Relaxed structures: P-4m2 Si3Ge(110) [diamond structure (100)] on P4/nmm Ba2OTe(001)

4 cells of Si3Ge(110) on 5 of Ba2OTe(001), with [001] along [120]; the film is strained by +3.0% and +2.6% in the plane and −2.5% along its normal. The learned potential PET-MAD placed the film on the substrate, for up to three pairs of terminations. DFT then relaxed up to 6 Å on each side of the interface, with the rest of the substrate held and the rest of the film rigid, and the same atoms of each slab alone.

The interface (Ba40Ge36H16O20Si108Te20), relaxed in r2SCAN+rVV10:
240
Lattice="5.0417 10.0835 0 -10.0835 5.0417 0 0 0 57.6" pbc="T T F"
Ba -5.038 2.524 7.011
Ba 0.003 2.524 7.011
Ba -5.038 7.565 7.011
Ba 0.003 7.565 7.011
Ba -5.038 12.607 7.011
Te -7.561 5.045 7.332
Te -2.519 5.045 7.332
Te 2.523 5.045 7.332
Te -2.519 10.087 7.332
Te 2.523 10.087 7.332
O -5.037 2.526 9.391
O 0.005 2.526 9.391
O -5.037 7.567 9.391
O 0.005 7.567 9.391
O -5.037 12.609 9.391
Ba -2.528 2.521 10.292
Ba -5.048 5.042 10.297
Ba -0.006 5.042 10.297
Ba -7.57 7.563 10.292
Ba -2.528 7.563 10.292
Ba 2.514 7.563 10.292
Ba -5.048 10.083 10.297
Ba -0.006 10.083 10.297
Ba 5.036 10.083 10.297
Ba -2.528 12.605 10.292
O -7.563 5.042 11.173
O -2.521 5.042 11.173
O 2.521 5.042 11.173
O -2.521 10.084 11.173
O 2.521 10.084 11.173
Te -5.042 2.521 13.258
Te 0 2.521 13.258
Te -5.042 7.563 13.258
Te 0 7.563 13.258
Te -5.042 12.604 13.258
Ba -7.563 5.042 13.612
Ba -2.521 5.042 13.612
Ba 2.521 5.042 13.612
Ba -2.521 10.084 13.612
Ba 2.521 10.084 13.612
Ba -5.042 2.521 16.926
Ba 0 2.521 16.926
Ba -5.042 7.563 16.926
Ba 0 7.563 16.926
Ba -5.042 12.604 16.926
Te -7.563 5.042 17.28
Te -2.521 5.042 17.28
Te 2.521 5.042 17.28
Te -2.521 10.084 17.28
Te 2.521 10.084 17.28
O -5.042 2.521 19.365
O 0 2.521 19.365
O -5.042 7.563 19.365
O 0 7.563 19.365
O -5.042 12.604 19.365
Ba -2.526 2.503 20.18
Ba -10.054 5.033 20.248
Ba -5.026 5.055 20.245
Ba 0.047 5.054 20.248
Ba 0.002 10.041 20.24
Ba -2.51 12.568 20.227
Ba -7.533 7.538 20.305
Ba -2.514 7.537 20.272
Ba 2.526 7.532 20.282
Ba -5.031 10.033 20.291
O -2.471 4.994 21.091
O 2.567 10.064 21.09
O -7.542 4.958 21.173
O -7.509 10.053 21.232
O -2.521 10.099 21.187
Te 0.05 2.527 23.048
Te -5.008 7.495 23.115
Te 0.053 7.492 23.129
Te -0.002 12.537 23.062
Ba -2.459 5.014 23.545
Ba 2.375 10.056 23.534
Te -5.063 12.555 23.459
Ba -7.385 4.937 23.631
Ba -2.483 9.882 23.651
Ba -7.519 10.047 23.702
Si 0.878 1.889 25.434
Ge -3.792 2.33 25.558
Si 4.277 8.779 25.738
Si -4.389 4.544 26.532
Ge -2.345 6.006 26.783
Si 2.51 7.678 27.018
Ge -7.804 8.37 26.99
Si -2.446 10.207 27.103
Si -0.119 11.038 27.13
Si -6.558 4.732 27.225
Si -0.151 2.572 27.349
Ge -3.924 13.886 27.262
Si 2.435 5.56 28.141
Si -2.534 8.047 28.205
Si 1.193 9.307 28.187
Si -1.391 4.343 28.306
Si -5.107 2.968 28.425
Si -6.566 6.795 28.38
Si -3.679 11.771 28.39
Si 0.048 0.547 28.528
Ge 0.543 5.035 29.629
Ge -4.496 7.471 29.559
Si -0.656 8.61 29.606
Ge 3.07 9.953 29.648
Si -5.71 11.176 29.56
Si -3.183 3.619 29.707
Si -8.264 6.24 29.903
Ge -1.952 12.519 29.872
Si -2.555 1.776 31.047
Si 1.157 3.121 31.049
Si -3.862 5.544 30.968
Si 3.708 8.009 30.961
Si -5.085 9.342 30.988
Si -1.288 10.498 31.01
Si -7.606 4.357 31.133
Si -0.031 6.861 31.057
Si -0.684 2.407 32.374
Si -5.726 4.928 32.374
Ge -1.943 6.187 32.365
Si 1.837 7.449 32.374
Ge -6.985 8.708 32.365
Si -3.205 9.97 32.374
Ge 0.578 11.229 32.365
Ge -4.464 13.75 32.365
Si -0.034 0.538 33.703
Si -5.076 3.059 33.703
Si -1.333 4.276 33.704
Si 2.487 5.58 33.703
Si -6.375 6.797 33.704
Si -2.555 8.1 33.703
Si 1.188 9.318 33.704
Si -3.854 11.839 33.704
Si -3.205 3.668 35.04
Ge 0.578 4.927 35.031
Si -8.247 6.188 35.04
Ge -4.464 7.448 35.031
Si -0.684 8.709 35.04
Ge 3.098 9.969 35.031
Si -5.726 11.23 35.04
Ge -1.943 12.49 35.031
Si -2.555 1.798 36.369
Si 1.188 3.016 36.37
Si -7.597 4.319 36.369
Si -3.854 5.537 36.37
Si -0.034 6.84 36.369
Si 3.708 8.058 36.37
Si -5.076 9.361 36.369
Si -1.333 10.579 36.37
Si -0.684 2.407 37.707
Si -5.726 4.928 37.707
Ge -1.943 6.187 37.698
Si 1.837 7.449 37.707
Ge -6.985 8.708 37.698
Si -3.205 9.97 37.707
Ge 0.578 11.229 37.698
Ge -4.464 13.75 37.698
Si -0.034 0.538 39.036
Si -5.076 3.059 39.036
Si -1.333 4.276 39.037
Si 2.487 5.58 39.036
Si -6.375 6.797 39.037
Si -2.555 8.1 39.036
Si 1.188 9.318 39.037
Si -3.854 11.839 39.037
Si -3.205 3.668 40.373
Ge 0.578 4.927 40.364
Si -8.247 6.188 40.373
Ge -4.464 7.448 40.364
Si -0.684 8.709 40.373
Ge 3.098 9.969 40.364
Si -5.726 11.23 40.373
Ge -1.943 12.49 40.364
Si -2.555 1.798 41.702
Si 1.188 3.016 41.703
Si -7.597 4.319 41.702
Si -3.854 5.537 41.703
Si -0.034 6.84 41.702
Si 3.708 8.058 41.703
Si -5.076 9.361 41.702
Si -1.333 10.579 41.703
Si -0.684 2.407 43.04
Si -5.726 4.928 43.04
Ge -1.943 6.187 43.03
Si 1.837 7.449 43.04
Ge -6.985 8.708 43.03
Si -3.205 9.97 43.04
Ge 0.578 11.229 43.03
Ge -4.464 13.75 43.03
Si -0.041 0.547 44.375
Si -5.083 3.067 44.375
Si -1.325 4.269 44.366
Si 2.48 5.588 44.375
Si -6.366 6.79 44.366
Si -2.562 8.109 44.375
Si 1.196 9.31 44.366
Si -3.846 11.831 44.366
Si -3.196 3.67 45.697
Ge 0.569 4.925 45.712
Si -8.238 6.191 45.697
Ge -4.473 7.446 45.712
Si -0.675 8.711 45.697
Ge 3.09 9.967 45.712
Si -5.717 11.232 45.697
Ge -1.952 12.488 45.712
Si -2.58 1.809 47.043
Si 1.214 3.006 47.043
Si -7.622 4.33 47.043
Si -3.828 5.527 47.043
Si -0.059 6.851 47.043
Si 3.735 8.047 47.043
Si -5.101 9.372 47.043
Si -1.307 10.568 47.043
Si -0.662 2.342 48.328
Si -5.704 4.863 48.328
Si 1.859 7.384 48.328
Si -3.183 9.905 48.328
Ge -1.98 6.292 48.379
Ge -7.022 8.813 48.379
Ge 0.541 11.334 48.379
Ge -4.501 13.855 48.379
H -1.006 3.459 49.247
H -6.048 5.98 49.247
H 1.515 8.501 49.247
H -3.527 11.022 49.247
H -1.586 5.19 49.363
H -6.627 7.711 49.363
H 0.935 10.232 49.363
H -4.107 12.752 49.363
Si -0.106 0.562 49.71
Si -5.147 3.083 49.71
Si 2.415 5.604 49.71
Si -2.627 8.125 49.71
H -4.01 3.459 50.595
H 1.258 5.218 50.566
H -9.052 5.98 50.595
H -3.784 7.739 50.566
H -1.489 8.501 50.595
H 3.779 10.26 50.566
H -6.531 11.021 50.595
H -1.263 12.781 50.566

The strained slab of P-4m2 Si3Ge(110) [diamond structure (100)] alone (Ge36H16Si108), relaxed in r2SCAN+rVV10:
160
Lattice="5.0417 10.0835 0 -10.0835 5.0417 0 0 0 38.4" pbc="T T F"
Si 0.904 1.893 7.013
Ge -3.463 2.256 7.161
Si 4.094 9.16 7.2
Si -4.156 4.567 7.484
Ge -2.145 5.975 7.676
Ge -3.753 13.829 8.001
Si -1.103 2.39 8.052
Si -6.38 4.69 8.109
Si 2.529 7.671 8.124
Ge -7.645 8.399 8.109
Si -2.29 10.144 8.261
Si -0.033 10.908 8.294
Si -0.064 0.514 9.233
Si 2.557 5.553 9.182
Si -2.469 7.943 9.183
Si -1.4 4.333 9.34
Si -6.457 6.726 9.332
Si 1.221 9.194 9.337
Si -3.614 11.754 9.318
Si -4.996 3.042 9.398
Ge 0.612 4.904 10.586
Ge -4.438 7.428 10.564
Si -5.622 11.153 10.561
Si -8.309 6.154 10.719
Si -0.653 8.534 10.66
Ge 3.105 9.958 10.677
Si -3.149 3.649 10.777
Ge -1.888 12.455 10.826
Si 1.205 3.005 12.002
Si -3.836 5.537 12.005
Si 0.018 6.749 12.034
Si 3.759 7.986 11.951
Si -5.035 9.31 11.976
Si -1.256 10.447 12.011
Si -2.522 1.766 12.059
Si -7.583 4.335 12.063
Si -0.648 2.359 13.36
Si -5.69 4.88 13.36
Ge -1.907 6.139 13.351
Si 1.873 7.401 13.36
Ge -6.949 8.66 13.351
Si -3.169 9.921 13.36
Ge 0.614 11.181 13.351
Ge -4.428 13.702 13.351
Si 0.002 0.489 14.689
Si -5.039 3.01 14.689
Si -1.297 4.228 14.69
Si 2.523 5.531 14.689
Si -6.339 6.749 14.69
Si -2.519 8.052 14.689
Si 1.224 9.27 14.69
Si -3.818 11.791 14.69
Si -3.169 3.619 16.026
Ge 0.614 4.879 16.017
Si -8.21 6.14 16.026
Ge -4.428 7.4 16.017
Si -0.648 8.661 16.026
Ge 3.135 9.92 16.017
Si -5.69 11.182 16.026
Ge -1.907 12.441 16.017
Si -2.519 1.75 17.355
Si 1.224 2.968 17.356
Si -7.56 4.271 17.355
Si -3.818 5.489 17.356
Si 0.002 6.792 17.355
Si 3.745 8.009 17.356
Si -5.039 9.312 17.355
Si -1.297 10.53 17.356
Si -0.648 2.359 18.693
Si -5.69 4.88 18.693
Ge -1.907 6.139 18.683
Si 1.873 7.401 18.693
Ge -6.949 8.66 18.683
Si -3.169 9.921 18.693
Ge 0.614 11.181 18.683
Ge -4.428 13.702 18.683
Si 0.002 0.489 20.021
Si -5.039 3.01 20.021
Si -1.297 4.228 20.023
Si 2.523 5.531 20.021
Si -6.339 6.749 20.023
Si -2.519 8.052 20.021
Si 1.224 9.27 20.023
Si -3.818 11.791 20.023
Ge 0.614 4.879 21.35
Ge -4.428 7.4 21.35
Ge 3.135 9.92 21.35
Ge -1.907 12.441 21.35
Si -3.169 3.619 21.359
Si -8.21 6.14 21.359
Si -0.648 8.661 21.359
Si -5.69 11.182 21.359
Si -2.519 1.75 22.688
Si 1.224 2.968 22.689
Si -7.56 4.271 22.688
Si -3.818 5.489 22.689
Si 0.002 6.792 22.688
Si 3.745 8.009 22.689
Si -5.039 9.312 22.688
Si -1.297 10.53 22.689
Si -0.648 2.359 24.026
Si -5.69 4.88 24.026
Ge -1.907 6.139 24.016
Si 1.873 7.401 24.026
Ge -6.949 8.66 24.016
Si -3.169 9.921 24.026
Ge 0.614 11.181 24.016
Ge -4.428 13.702 24.016
Si -0.005 0.498 25.36
Si -5.046 3.019 25.36
Si -1.288 4.22 25.352
Si 2.516 5.54 25.36
Si -6.33 6.741 25.352
Si -2.525 8.061 25.36
Si 1.232 9.262 25.352
Si -3.809 11.783 25.352
Si -3.16 3.621 26.683
Ge 0.605 4.877 26.698
Si -8.201 6.142 26.683
Ge -4.437 7.398 26.698
Si -0.639 8.663 26.683
Ge 3.126 9.918 26.698
Si -5.68 11.184 26.683
Ge -1.916 12.439 26.698
Si -2.544 1.761 28.029
Si 1.25 2.957 28.029
Si -7.586 4.282 28.029
Si -3.792 5.478 28.029
Si -0.023 6.803 28.029
Si 3.771 7.999 28.029
Si -5.065 9.324 28.029
Si -1.271 10.52 28.029
Si -0.626 2.294 29.314
Si -5.668 4.815 29.314
Si 1.895 7.336 29.314
Si -3.147 9.857 29.314
Ge -1.944 6.244 29.365
Ge -6.985 8.765 29.365
Ge 0.577 11.286 29.365
Ge -4.464 13.807 29.365
H -0.97 3.411 30.233
H -6.011 5.932 30.233
H 1.551 8.453 30.233
H -3.49 10.973 30.233
H -1.55 5.141 30.349
H -6.591 7.662 30.349
H 0.971 10.183 30.349
H -4.07 12.704 30.349
Si -0.069 0.514 30.696
Si -5.111 3.035 30.696
Si 2.451 5.556 30.696
Si -2.59 8.076 30.696
H -3.974 3.41 31.581
H 1.294 5.17 31.552
H -9.015 5.931 31.581
H -3.747 7.691 31.552
H -1.453 8.452 31.581
H 3.815 10.211 31.552
H -6.495 10.973 31.581
H -1.227 12.732 31.552
